Relaxed structures from a DFT study of these cases:
- La on Al's site in Al2La (Fd-3m)
- Al vacancy in Al2La (Fd-3m)
- La vacancy in Al2La (Fd-3m)
- interstitial Al in Al2La (Fd-3m)
- interstitial La in Al2La (Fd-3m)
- off-center Al on La's site in Al2La (Fd-3m)

They can include metastable forms and reference structures, such as a clean host or a free molecule. Learned potentials proposed many of the starting structures, and made any amorphous part.

A periodic cell (Al129La64), relaxed in r2SCAN:
193
Lattice="0 -16.2707 0 -16.2707 0 0 0 0 -16.2707" pbc="T T T"
Al -9.163 -13.216 -15.258
Al -7.108 -11.19 -15.258
Al -9.142 -5.074 -15.251
Al -1.013 -5.095 -15.258
Al -7.129 -3.061 -15.251
Al -15.258 -3.04 -15.258
Al -3.191 -15.394 -15.241
Al -11.18 -15.256 -15.245
Al -5.091 -9.15 -15.245
Al -13.079 -9.012 -15.241
Al -11.147 -7.079 -15.242
Al -3.053 -7.112 -15.245
Al -5.124 -1.056 -15.242
Al -13.218 -1.023 -15.245
Al -1.397 -13.6 -14.874
Al -14.874 -10.807 -14.874
La -14.283 -14.191 -14.283
La -1.987 -10.216 -14.283
La -6.14 -14.244 -14.23
La -10.131 -10.162 -14.23
La -14.23 -6.063 -14.23
La -6.103 -6.1 -14.237
La -2.041 -2.072 -14.23
La -10.168 -2.035 -14.237
Al -9.161 -15.258 -13.216
Al -11.18 -13.229 -13.218
Al -5.091 -11.178 -13.218
Al -7.11 -9.148 -13.216
Al -9.136 -7.11 -13.214
Al -1.026 -7.112 -13.218
Al -11.177 -5.069 -13.214
Al -3.055 -5.093 -13.216
Al -5.093 -3.067 -13.214
Al -13.216 -3.042 -13.216
Al -15.245 -1.023 -13.218
Al -7.134 -1.026 -13.214
Al -1.03 -15.394 -13.079
Al -3.191 -13.233 -13.079
Al -13.079 -11.173 -13.079
Al -15.241 -9.012 -13.079
La -12.207 -16.266 -12.207
La -8.135 -12.203 -12.199
La 0 -12.203 -12.22
La -12.158 -8.09 -12.158
La -4.063 -8.14 -12.207
La -8.135 -4.068 -12.199
La 0 -4.068 -12.199
La -4.113 -0.046 -12.158
Al -15.245 -15.256 -11.18
Al -7.134 -15.26 -11.177
Al -13.218 -13.229 -11.18
Al -3.053 -11.178 -11.18
Al -1.026 -9.15 -11.18
Al -9.136 -9.147 -11.177
Al -7.112 -7.116 -11.184
Al -13.214 -5.069 -11.177
Al -5.087 -5.092 -11.184
Al -3.056 -3.067 -11.177
Al -11.184 -3.044 -11.184
Al -9.159 -1.019 -11.184
Al -5.124 -13.231 -11.147
Al -11.147 -11.175 -11.147
Al -15.242 -7.079 -11.147
Al -1.028 -1.056 -11.147
La -10.168 -14.236 -10.168
La -6.103 -10.17 -10.168
La -10.163 -6.095 -10.163
La -2.033 -6.1 -10.168
La -14.237 -2.035 -10.168
La -6.108 -2.04 -10.163
La -2.041 -14.244 -10.131
La -14.23 -10.162 -10.131
Al -13.216 -15.258 -9.161
Al -15.258 -13.216 -9.163
Al -1.013 -11.19 -9.163
Al -3.055 -9.148 -9.161
Al -5.087 -7.116 -9.159
Al -7.118 -5.085 -9.153
Al -9.153 -3.05 -9.153
Al -11.184 -1.019 -9.159
Al -5.093 -15.26 -9.136
Al -7.129 -13.223 -9.142
Al -9.142 -11.183 -9.142
Al -11.177 -9.147 -9.136
Al -13.214 -7.11 -9.136
Al -15.251 -5.074 -9.142
Al -1.02 -3.061 -9.142
Al -3.056 -1.026 -9.136
La -12.199 -12.203 -8.135
La -4.072 -12.203 -8.135
La -8.135 -8.131 -8.135
La 0 -8.131 -8.135
La -12.199 -4.068 -8.135
La -4.072 -4.068 -8.135
La -8.135 -0.004 -8.135
La 0 -0.004 -8.135
Al -11.177 -15.26 -7.134
Al -3.055 -15.258 -7.11
Al -9.142 -13.223 -7.129
Al -1.013 -13.216 -7.108
Al -15.258 -11.19 -7.108
Al -7.129 -11.183 -7.129
Al -13.216 -9.148 -7.11
Al -5.093 -9.147 -7.134
Al -11.184 -7.116 -7.112
Al -3.056 -7.11 -7.134
Al -9.153 -5.085 -7.118
Al -1.02 -5.074 -7.129
Al -15.251 -3.061 -7.129
Al -7.118 -3.05 -7.118
Al -13.214 -1.026 -7.134
Al -5.087 -1.019 -7.112
La -14.23 -14.244 -6.14
La -6.103 -14.236 -6.103
La -10.168 -10.17 -6.103
La -2.041 -10.162 -6.14
La -14.237 -6.1 -6.103
La -6.108 -6.095 -6.108
La -10.163 -2.04 -6.108
La -2.033 -2.035 -6.103
Al -9.136 -15.26 -5.093
Al -1.026 -15.256 -5.091
Al -11.147 -13.231 -5.124
Al -3.053 -13.229 -5.091
Al -13.218 -11.178 -5.091
Al -5.124 -11.175 -5.124
Al -15.245 -9.15 -5.091
Al -7.134 -9.147 -5.093
Al -9.159 -7.116 -5.087
Al -1.028 -7.079 -5.124
Al -11.184 -5.092 -5.087
Al -3.056 -5.069 -5.093
Al -13.214 -3.067 -5.093
Al -5.087 -3.044 -5.087
Al -15.242 -1.056 -5.124
Al -7.112 -1.019 -5.087
La -4.063 -16.266 -4.063
La -8.135 -12.203 -4.072
La 0 -12.203 -4.051
La -12.207 -8.14 -4.063
La -4.113 -8.09 -4.113
La -8.135 -4.068 -4.072
La 0 -4.068 -4.072
La -12.158 -0.046 -4.113
Al -15.241 -15.394 -3.191
Al -13.079 -13.233 -3.191
Al -3.191 -11.173 -3.191
Al -1.03 -9.012 -3.191
Al -7.11 -15.258 -3.055
Al -5.091 -13.229 -3.053
Al -11.18 -11.178 -3.053
Al -9.161 -9.148 -3.055
Al -15.245 -7.112 -3.053
Al -7.134 -7.11 -3.056
Al -13.216 -5.093 -3.055
Al -5.093 -5.069 -3.056
Al -11.177 -3.067 -3.056
Al -3.055 -3.042 -3.055
Al -9.136 -1.026 -3.056
Al -1.026 -1.023 -3.053
La -10.131 -14.244 -2.041
La -1.987 -14.191 -1.987
La -14.283 -10.216 -1.987
La -6.14 -10.162 -2.041
La -10.168 -6.1 -2.033
La -2.041 -6.063 -2.041
La -14.23 -2.072 -2.041
La -6.103 -2.035 -2.033
Al -14.874 -13.6 -1.397
Al -1.397 -10.807 -1.397
Al -13.079 -15.394 -1.03
Al -5.091 -15.256 -1.026
Al -7.108 -13.216 -1.013
Al -9.163 -11.19 -1.013
Al -11.18 -9.15 -1.026
Al -3.191 -9.012 -1.03
Al -13.218 -7.112 -1.026
Al -5.124 -7.079 -1.028
Al -15.258 -5.095 -1.013
Al -7.129 -5.074 -1.02
Al -9.142 -3.061 -1.02
Al -1.013 -3.04 -1.013
Al -11.147 -1.056 -1.028
Al -3.053 -1.023 -1.026
La 0 -16.254 0
La -12.22 -12.203 0
La -4.051 -12.203 0
Al 0 -12.203 0
La 0 -8.152 0
La -8.135 -8.131 0
La -12.199 -4.068 0
La -4.072 -4.068 0
La -8.135 -0.004 0

A periodic cell (Al128La63), relaxed in r2SCAN:
191
Lattice="0 -16.2707 0 -16.2707 0 0 0 0 -16.2707" pbc="T T T"
La -4.058 -12.212 -16.266
La -12.212 -4.058 -16.266
Al -11.207 -15.256 -15.256
Al -9.163 -13.224 -15.256
Al -15.256 -11.207 -15.256
Al -7.121 -11.182 -15.255
Al -13.224 -9.163 -15.256
Al -5.088 -9.15 -15.255
Al -11.182 -7.121 -15.255
Al -3.046 -7.107 -15.256
Al -9.15 -5.088 -15.255
Al -1.015 -5.063 -15.256
Al -7.107 -3.046 -15.256
Al -5.063 -1.015 -15.256
Al -3.088 -15.224 -15.224
Al -1.047 -13.182 -15.224
Al -15.224 -3.088 -15.224
Al -13.182 -1.047 -15.224
La -14.39 -14.39 -14.39
La -1.881 -1.881 -14.39
La -6.121 -14.223 -14.223
La -10.177 -10.177 -14.236
La -2.048 -10.149 -14.223
La -14.223 -6.121 -14.223
La -6.094 -6.094 -14.236
La -10.149 -2.048 -14.223
Al -9.163 -15.256 -13.224
Al -1.047 -15.224 -13.182
Al -11.222 -13.24 -13.24
Al -3.071 -13.2 -13.2
Al -13.24 -11.222 -13.24
Al -5.093 -11.177 -13.211
Al -15.256 -9.163 -13.224
Al -7.12 -9.151 -13.218
Al -9.151 -7.12 -13.218
Al -1.015 -7.107 -13.224
Al -11.177 -5.093 -13.211
Al -3.031 -5.049 -13.24
Al -13.2 -3.071 -13.2
Al -5.049 -3.031 -13.24
Al -15.224 -1.047 -13.182
Al -7.107 -1.015 -13.224
La -4.058 -16.266 -12.212
La -8.146 -12.205 -12.205
La -0.005 -12.212 -12.212
La -12.205 -8.146 -12.205
La -4.066 -8.125 -12.205
La -16.266 -4.058 -12.212
La -8.125 -4.066 -12.205
La -12.212 -0.005 -12.212
Al -15.256 -15.256 -11.207
Al -7.121 -15.255 -11.182
Al -13.24 -13.24 -11.222
Al -5.093 -13.211 -11.177
Al -11.197 -11.197 -11.197
Al -3.06 -11.177 -11.177
Al -9.154 -9.154 -11.187
Al -1.016 -9.15 -11.182
Al -15.255 -7.121 -11.182
Al -7.117 -7.117 -11.187
Al -13.211 -5.093 -11.177
Al -5.073 -5.073 -11.197
Al -11.177 -3.06 -11.177
Al -3.031 -3.031 -11.222
Al -9.15 -1.016 -11.182
Al -1.015 -1.015 -11.207
La -10.177 -14.236 -10.177
La -14.236 -10.177 -10.177
La -6.105 -10.166 -10.166
La -10.166 -6.105 -10.166
La -2.034 -6.094 -10.177
La -6.094 -2.034 -10.177
La -2.048 -14.223 -10.149
La -14.223 -2.048 -10.149
Al -13.224 -15.256 -9.163
Al -15.256 -13.224 -9.163
Al -7.12 -13.218 -9.151
Al -9.154 -11.187 -9.154
Al -11.187 -9.154 -9.154
Al -3.052 -9.151 -9.151
Al -13.218 -7.12 -9.151
Al -5.084 -7.117 -9.154
Al -7.117 -5.084 -9.154
Al -9.151 -3.052 -9.151
Al -1.015 -3.046 -9.163
Al -3.046 -1.015 -9.163
Al -5.088 -15.255 -9.15
Al -1.016 -11.182 -9.15
Al -15.255 -5.088 -9.15
Al -11.182 -1.016 -9.15
La -12.205 -12.205 -8.146
La -4.066 -12.205 -8.125
La -8.135 -8.135 -8.135
La 0 -8.135 -8.135
La -12.205 -4.066 -8.125
La -4.066 -4.066 -8.146
La -8.135 0 -8.135
La 0 0 -8.135
Al -11.182 -15.255 -7.121
Al -3.046 -15.256 -7.107
Al -9.151 -13.218 -7.12
Al -1.015 -13.224 -7.107
Al -15.255 -11.182 -7.121
Al -7.117 -11.187 -7.117
Al -13.218 -9.151 -7.12
Al -5.084 -9.154 -7.117
Al -11.187 -7.117 -7.117
Al -3.052 -7.12 -7.12
Al -9.154 -5.084 -7.117
Al -1.016 -5.088 -7.121
Al -7.12 -3.052 -7.12
Al -15.256 -3.046 -7.107
Al -13.224 -1.015 -7.107
Al -5.088 -1.016 -7.121
La -14.223 -14.223 -6.121
La -6.094 -14.236 -6.094
La -10.166 -10.166 -6.105
La -2.034 -10.177 -6.094
La -14.236 -6.094 -6.094
La -6.105 -6.105 -6.105
La -10.177 -2.034 -6.094
La -2.048 -2.048 -6.121
Al -9.15 -15.255 -5.088
Al -1.015 -15.256 -5.063
Al -11.177 -13.211 -5.093
Al -13.211 -11.177 -5.093
Al -5.073 -11.197 -5.073
Al -7.117 -9.154 -5.084
Al -15.255 -9.15 -5.088
Al -9.154 -7.117 -5.084
Al -1.016 -7.121 -5.088
Al -11.197 -5.073 -5.073
Al -3.06 -5.093 -5.093
Al -5.093 -3.06 -5.093
Al -15.256 -1.015 -5.063
Al -7.121 -1.016 -5.088
Al -3.031 -13.24 -5.049
Al -13.24 -3.031 -5.049
La -12.212 -16.266 -4.058
La -16.266 -12.212 -4.058
La -8.125 -12.205 -4.066
La -12.205 -8.125 -4.066
La -4.066 -8.146 -4.066
La -8.146 -4.066 -4.066
La -0.005 -4.058 -4.058
La -4.058 -0.005 -4.058
Al -15.224 -15.224 -3.088
Al -13.2 -13.2 -3.071
Al -11.177 -11.177 -3.06
Al -9.151 -9.151 -3.052
Al -7.12 -7.12 -3.052
Al -5.093 -5.093 -3.06
Al -3.071 -3.071 -3.071
Al -1.047 -1.047 -3.088
Al -7.107 -15.256 -3.046
Al -5.049 -13.24 -3.031
Al -3.031 -11.222 -3.031
Al -1.015 -9.163 -3.046
Al -15.256 -7.107 -3.046
Al -13.24 -5.049 -3.031
Al -11.222 -3.031 -3.031
Al -9.163 -1.015 -3.046
La -10.149 -14.223 -2.048
La -6.094 -10.177 -2.034
La -14.223 -10.149 -2.048
La -10.177 -6.094 -2.034
La -2.048 -6.121 -2.048
La -6.121 -2.048 -2.048
La -1.881 -14.39 -1.881
La -14.39 -1.881 -1.881
Al -5.063 -15.256 -1.015
Al -13.182 -15.224 -1.047
Al -15.224 -13.182 -1.047
Al -7.107 -13.224 -1.015
Al -9.15 -11.182 -1.016
Al -1.015 -11.207 -1.015
Al -3.046 -9.163 -1.015
Al -11.182 -9.15 -1.016
Al -13.224 -7.107 -1.015
Al -5.088 -7.121 -1.016
Al -15.256 -5.063 -1.015
Al -7.121 -5.088 -1.016
Al -1.047 -3.088 -1.047
Al -9.163 -3.046 -1.015
Al -11.207 -1.015 -1.015
Al -3.088 -1.047 -1.047
La -12.212 -12.212 -0.005
La -8.135 -8.135 0
La 0 -8.135 0
La -4.058 -4.058 -0.005
La -8.135 0 0

A periodic cell (Al127La64), relaxed in r2SCAN:
191
Lattice="0 -16.2707 0 -16.2707 0 0 0 0 -16.2707" pbc="T T T"
La -12.199 -12.199 -16.259
La -8.138 -8.138 -16.266
Al -11.192 -15.252 -15.252
Al -3.055 -15.253 -15.253
Al -9.151 -13.227 -15.251
Al -1.026 -13.214 -15.255
Al -15.252 -11.192 -15.252
Al -13.227 -9.151 -15.251
Al -5.088 -9.151 -15.251
Al -3.051 -7.118 -15.254
Al -9.151 -5.088 -15.251
Al -1.016 -5.086 -15.253
Al -15.253 -3.055 -15.253
Al -7.118 -3.051 -15.254
Al -13.214 -1.026 -15.255
Al -5.086 -1.016 -15.253
Al -7.126 -11.186 -15.246
Al -11.186 -7.126 -15.246
La -14.283 -14.283 -14.283
La -6.106 -14.234 -14.234
La -10.182 -10.182 -14.233
La -2.038 -10.169 -14.234
La -14.234 -6.106 -14.234
La -6.096 -6.096 -14.238
La -10.169 -2.038 -14.234
La -2.034 -2.034 -14.238
Al -9.151 -15.251 -13.227
Al -1.026 -15.255 -13.214
Al -11.241 -13.243 -13.243
Al -3.053 -13.217 -13.217
Al -13.243 -11.241 -13.243
Al -5.098 -11.19 -13.22
Al -15.251 -9.151 -13.227
Al -7.122 -9.145 -13.221
Al -9.145 -7.122 -13.221
Al -1.013 -7.121 -13.222
Al -11.19 -5.098 -13.22
Al -3.05 -5.084 -13.221
Al -13.217 -3.053 -13.217
Al -5.084 -3.05 -13.221
Al -15.255 -1.026 -13.214
Al -7.121 -1.013 -13.222
La -12.199 -16.259 -12.199
La -16.259 -12.199 -12.199
La -8.14 -12.191 -12.191
La -12.191 -8.14 -12.191
La -4.063 -8.138 -12.203
La -8.138 -4.063 -12.203
La 0 -4.068 -12.203
La -4.068 0 -12.203
Al -15.252 -15.252 -11.192
Al -7.126 -15.246 -11.186
Al -13.243 -13.243 -11.241
Al -5.098 -13.22 -11.19
Al -3.051 -11.186 -11.186
Al -1.004 -9.152 -11.182
Al -15.246 -7.126 -11.186
Al -7.12 -7.12 -11.18
Al -13.22 -5.098 -11.19
Al -5.083 -5.083 -11.187
Al -11.186 -3.051 -11.186
Al -3.051 -3.051 -11.186
Al -9.152 -1.004 -11.182
Al -1.018 -1.018 -11.185
Al -9.129 -9.129 -11.131
La -10.182 -14.233 -10.182
La -2.038 -14.234 -10.169
La -14.233 -10.182 -10.182
La -6.113 -10.174 -10.174
La -10.174 -6.113 -10.174
La -2.033 -6.101 -10.169
La -14.234 -2.038 -10.169
La -6.101 -2.033 -10.169
Al -13.227 -15.251 -9.151
Al -5.088 -15.251 -9.151
Al -15.251 -13.227 -9.151
Al -1.004 -11.182 -9.152
Al -3.049 -9.155 -9.155
Al -5.076 -7.117 -9.158
Al -15.251 -5.088 -9.151
Al -7.117 -5.076 -9.158
Al -1.017 -3.052 -9.151
Al -9.155 -3.049 -9.155
Al -11.182 -1.004 -9.152
Al -3.052 -1.017 -9.151
Al -7.122 -13.221 -9.145
Al -9.129 -11.131 -9.129
Al -11.131 -9.129 -9.129
Al -13.221 -7.122 -9.145
La -8.138 -16.266 -8.138
La -12.191 -12.191 -8.14
La -4.063 -12.203 -8.138
La -16.266 -8.138 -8.138
La -8.089 -8.089 -8.089
La -12.203 -4.063 -8.138
La -4.067 -4.067 -8.134
La -0.006 -0.006 -8.134
Al -3.051 -15.254 -7.118
Al -11.186 -15.246 -7.126
Al -9.145 -13.221 -7.122
Al -1.013 -13.222 -7.121
Al -15.246 -11.186 -7.126
Al -7.12 -11.18 -7.12
Al -5.076 -9.158 -7.117
Al -13.221 -9.145 -7.122
Al -11.18 -7.12 -7.12
Al -3.047 -7.119 -7.119
Al -9.158 -5.076 -7.117
Al -1.016 -5.086 -7.119
Al -15.254 -3.051 -7.118
Al -7.119 -3.047 -7.119
Al -13.222 -1.013 -7.121
Al -5.086 -1.016 -7.119
La -14.234 -14.234 -6.106
La -6.096 -14.238 -6.096
La -10.174 -10.174 -6.113
La -2.033 -10.169 -6.101
La -14.238 -6.096 -6.096
La -6.101 -6.101 -6.101
La -10.169 -2.033 -6.101
La -2.035 -2.035 -6.101
Al -9.151 -15.251 -5.088
Al -1.016 -15.253 -5.086
Al -11.19 -13.22 -5.098
Al -3.05 -13.221 -5.084
Al -13.22 -11.19 -5.098
Al -5.083 -11.187 -5.083
Al -15.251 -9.151 -5.088
Al -7.117 -9.158 -5.076
Al -9.158 -7.117 -5.076
Al -1.016 -7.119 -5.086
Al -11.187 -5.083 -5.083
Al -3.051 -5.086 -5.086
Al -5.086 -3.051 -5.086
Al -13.221 -3.05 -5.084
Al -15.253 -1.016 -5.086
Al -7.119 -1.016 -5.086
La -8.138 -12.203 -4.063
La 0 -12.203 -4.068
La -12.203 -8.138 -4.063
La -4.067 -8.134 -4.067
La -8.134 -4.067 -4.067
La -0.001 -4.067 -4.067
La -12.203 0 -4.068
La -4.067 -0.001 -4.067
Al -15.253 -15.253 -3.055
Al -7.118 -15.254 -3.051
Al -13.217 -13.217 -3.053
Al -11.186 -11.186 -3.051
Al -3.051 -11.186 -3.051
Al -1.017 -9.151 -3.052
Al -15.254 -7.118 -3.051
Al -5.086 -5.086 -3.051
Al -11.186 -3.051 -3.051
Al -3.051 -3.051 -3.051
Al -9.151 -1.017 -3.052
Al -1.015 -1.015 -3.05
Al -5.084 -13.221 -3.05
Al -9.155 -9.155 -3.049
Al -7.119 -7.119 -3.047
Al -13.221 -5.084 -3.05
La -10.169 -14.234 -2.038
La -2.034 -14.238 -2.034
La -14.234 -10.169 -2.038
La -6.101 -10.169 -2.033
La -10.169 -6.101 -2.033
La -2.035 -6.101 -2.035
La -14.238 -2.034 -2.034
La -6.101 -2.035 -2.035
Al -13.214 -15.255 -1.026
Al -5.086 -15.253 -1.016
Al -15.255 -13.214 -1.026
Al -7.121 -13.222 -1.013
Al -9.152 -11.182 -1.004
Al -1.018 -11.185 -1.018
Al -11.182 -9.152 -1.004
Al -3.052 -9.151 -1.017
Al -13.222 -7.121 -1.013
Al -5.086 -7.119 -1.016
Al -15.253 -5.086 -1.016
Al -7.119 -5.086 -1.016
Al -9.151 -3.052 -1.017
Al -1.015 -3.05 -1.015
Al -11.185 -1.018 -1.018
Al -3.05 -1.015 -1.015
La -4.068 -12.203 0
La -0.006 -8.134 -0.006
La -12.203 -4.068 0
La -4.067 -4.067 -0.001
La -8.134 -0.006 -0.006
La -0.001 -0.001 -0.001

A periodic cell (Al127La65), relaxed in r2SCAN:
192
Lattice="0 -16.2707 0 -16.2707 0 0 0 0 -16.2707" pbc="T T T"
La -16.269 -16.269 -16.269
La -12.188 -12.188 -16.256
Al -11.177 -15.275 -15.275
Al -3.049 -15.252 -15.252
Al -9.119 -13.242 -15.29
Al -1.024 -13.209 -15.251
Al -15.275 -11.177 -15.275
Al -7.095 -11.186 -15.277
Al -13.242 -9.119 -15.29
Al -5.077 -9.144 -15.264
Al -11.186 -7.095 -15.277
Al -3.051 -7.113 -15.259
Al -9.144 -5.077 -15.264
Al -1.016 -5.077 -15.254
Al -7.113 -3.051 -15.259
Al -15.252 -3.049 -15.252
Al -13.209 -1.024 -15.251
Al -5.077 -1.016 -15.254
La -14.296 -14.296 -14.296
La -10.126 -10.126 -14.321
La -6.079 -6.079 -14.256
La -6.091 -14.234 -14.234
La -2.037 -10.163 -14.238
La -14.234 -6.091 -14.234
La -10.163 -2.037 -14.238
La -2.03 -2.03 -14.239
Al -11.18 -13.343 -13.343
Al -13.343 -11.18 -13.343
Al -7.082 -9.13 -13.253
Al -9.13 -7.082 -13.253
Al -9.119 -15.29 -13.242
Al -1.024 -15.251 -13.209
Al -3.04 -13.216 -13.216
Al -5.069 -11.185 -13.231
Al -15.29 -9.119 -13.242
Al -1.024 -7.108 -13.229
Al -11.185 -5.069 -13.231
Al -3.049 -5.077 -13.224
Al -13.216 -3.04 -13.216
Al -5.077 -3.049 -13.224
Al -15.251 -1.024 -13.209
Al -7.108 -1.024 -13.229
La -12.188 -16.256 -12.188
La -16.256 -12.188 -12.188
La -8.051 -12.246 -12.246
La -12.246 -8.051 -12.246
La -4.065 -8.135 -12.209
La -8.135 -4.065 -12.209
La -0.005 -4.059 -12.204
La -4.059 -0.005 -12.204
Al -15.275 -15.275 -11.177
Al -7.095 -15.277 -11.186
Al -13.343 -13.343 -11.18
Al -5.069 -13.231 -11.185
La -11.186 -11.186 -11.186
Al -3.051 -11.186 -11.186
Al -1.033 -9.141 -11.187
Al -9.029 -9.029 -11.192
Al -15.277 -7.095 -11.186
Al -7.097 -7.097 -11.195
Al -13.231 -5.069 -11.185
Al -5.077 -5.077 -11.19
Al -11.186 -3.051 -11.186
Al -3.051 -3.051 -11.186
Al -9.141 -1.033 -11.187
Al -1.024 -1.024 -11.182
La -2.037 -14.238 -10.163
La -6.116 -10.184 -10.184
La -10.184 -6.116 -10.184
La -2.043 -6.097 -10.168
La -14.238 -2.037 -10.163
La -6.097 -2.043 -10.168
La -10.126 -14.321 -10.126
La -14.321 -10.126 -10.126
Al -3.062 -9.156 -9.156
Al -5.077 -7.121 -9.163
Al -7.121 -5.077 -9.163
Al -9.156 -3.062 -9.156
Al -13.242 -15.29 -9.119
Al -5.077 -15.264 -9.144
Al -7.082 -13.253 -9.13
Al -15.29 -13.242 -9.119
Al -1.033 -11.187 -9.141
Al -13.253 -7.082 -9.13
Al -15.264 -5.077 -9.144
Al -1.024 -3.053 -9.149
Al -11.187 -1.033 -9.141
Al -3.053 -1.024 -9.149
Al -9.029 -11.192 -9.029
Al -11.192 -9.029 -9.029
La -12.246 -12.246 -8.051
La -4.065 -12.209 -8.135
La -8.077 -8.077 -8.077
La -0.011 -8.138 -8.138
La -12.209 -4.065 -8.135
La -4.071 -4.071 -8.133
La -8.138 -0.011 -8.138
La -0.022 -0.022 -8.116
Al -11.186 -15.277 -7.095
Al -3.051 -15.259 -7.113
Al -9.13 -13.253 -7.082
Al -1.024 -13.229 -7.108
Al -15.277 -11.186 -7.095
Al -7.097 -11.195 -7.097
Al -5.077 -9.163 -7.121
Al -13.253 -9.13 -7.082
Al -11.195 -7.097 -7.097
Al -3.053 -7.12 -7.12
Al -9.163 -5.077 -7.121
Al -1.024 -5.085 -7.118
Al -15.259 -3.051 -7.113
Al -7.12 -3.053 -7.12
Al -13.229 -1.024 -7.108
Al -5.085 -1.024 -7.118
La -6.079 -14.256 -6.079
La -14.234 -14.234 -6.091
La -10.184 -10.184 -6.116
La -2.043 -10.168 -6.097
La -14.256 -6.079 -6.079
La -6.104 -6.104 -6.104
La -10.168 -2.043 -6.097
La -2.037 -2.037 -6.096
Al -9.144 -15.264 -5.077
Al -1.016 -15.254 -5.077
Al -11.185 -13.231 -5.069
Al -3.049 -13.224 -5.077
Al -13.231 -11.185 -5.069
Al -5.077 -11.19 -5.077
Al -7.121 -9.163 -5.077
Al -15.264 -9.144 -5.077
Al -9.163 -7.121 -5.077
Al -1.024 -7.118 -5.085
Al -11.19 -5.077 -5.077
Al -3.055 -5.086 -5.086
Al -5.086 -3.055 -5.086
Al -13.224 -3.049 -5.077
Al -15.254 -1.016 -5.077
Al -7.118 -1.024 -5.085
La -8.135 -12.209 -4.065
La -0.005 -12.204 -4.059
La -12.209 -8.135 -4.065
La -4.071 -8.133 -4.071
La -8.133 -4.071 -4.071
La -0.005 -4.065 -4.065
La -12.204 -0.005 -4.059
La -4.065 -0.005 -4.065
Al -7.113 -15.259 -3.051
Al -11.186 -11.186 -3.051
Al -3.051 -11.186 -3.051
Al -9.156 -9.156 -3.062
Al -1.024 -9.149 -3.053
Al -15.259 -7.113 -3.051
Al -7.12 -7.12 -3.053
Al -5.086 -5.086 -3.055
Al -11.186 -3.051 -3.051
Al -3.051 -3.051 -3.051
Al -9.149 -1.024 -3.053
Al -15.252 -15.252 -3.049
Al -13.216 -13.216 -3.04
Al -5.077 -13.224 -3.049
Al -13.224 -5.077 -3.049
Al -1.015 -1.015 -3.047
La -10.163 -14.238 -2.037
La -2.03 -14.239 -2.03
La -14.238 -10.163 -2.037
La -6.097 -10.168 -2.043
La -10.168 -6.097 -2.043
La -2.037 -6.096 -2.037
La -14.239 -2.03 -2.03
La -6.096 -2.037 -2.037
Al -13.209 -15.251 -1.024
Al -5.077 -15.254 -1.016
Al -15.251 -13.209 -1.024
Al -7.108 -13.229 -1.024
Al -9.141 -11.187 -1.033
Al -1.024 -11.182 -1.024
Al -11.187 -9.141 -1.033
Al -3.053 -9.149 -1.024
Al -13.229 -7.108 -1.024
Al -5.085 -7.118 -1.024
Al -15.254 -5.077 -1.016
Al -7.118 -5.085 -1.024
Al -9.149 -3.053 -1.024
Al -1.015 -3.047 -1.015
Al -11.182 -1.024 -1.024
Al -3.047 -1.015 -1.015
La -4.059 -12.204 -0.005
La -8.138 -8.138 -0.011
La -0.022 -8.116 -0.022
La -12.204 -4.059 -0.005
La -4.065 -4.065 -0.005
La -8.116 -0.022 -0.022
